Relaxed surfaces of RuSc6N4 (I4/mmm)

Miller indices refer to the conventional cell with roughly a = 3.2 Å, c = 28.6 Å. A slab's termination, or an adsorbate's site, needn't be the most stable one. Unless it was free, the lattice is the bulk crystal's, which may come from another functional.

A (001) slab (4 N, 1 Ru and 6 Sc atoms), relaxed in r2SCAN with the first 4 atoms held:
11
Lattice="3.2018 0 0 0 3.2018 0 0 0 27.0343" pbc="T T F"
N 0 0 12.749
Sc 1.601 1.601 12.886
N 1.601 1.601 15.033
Sc 0 0 15.065
Sc 0 0 7.477
Ru 1.601 1.601 8.96
Sc 0 0 10.521
N 0 0 17.286
Sc 1.601 1.601 17.298
Sc 0 0 19.462
N 1.601 1.601 19.475
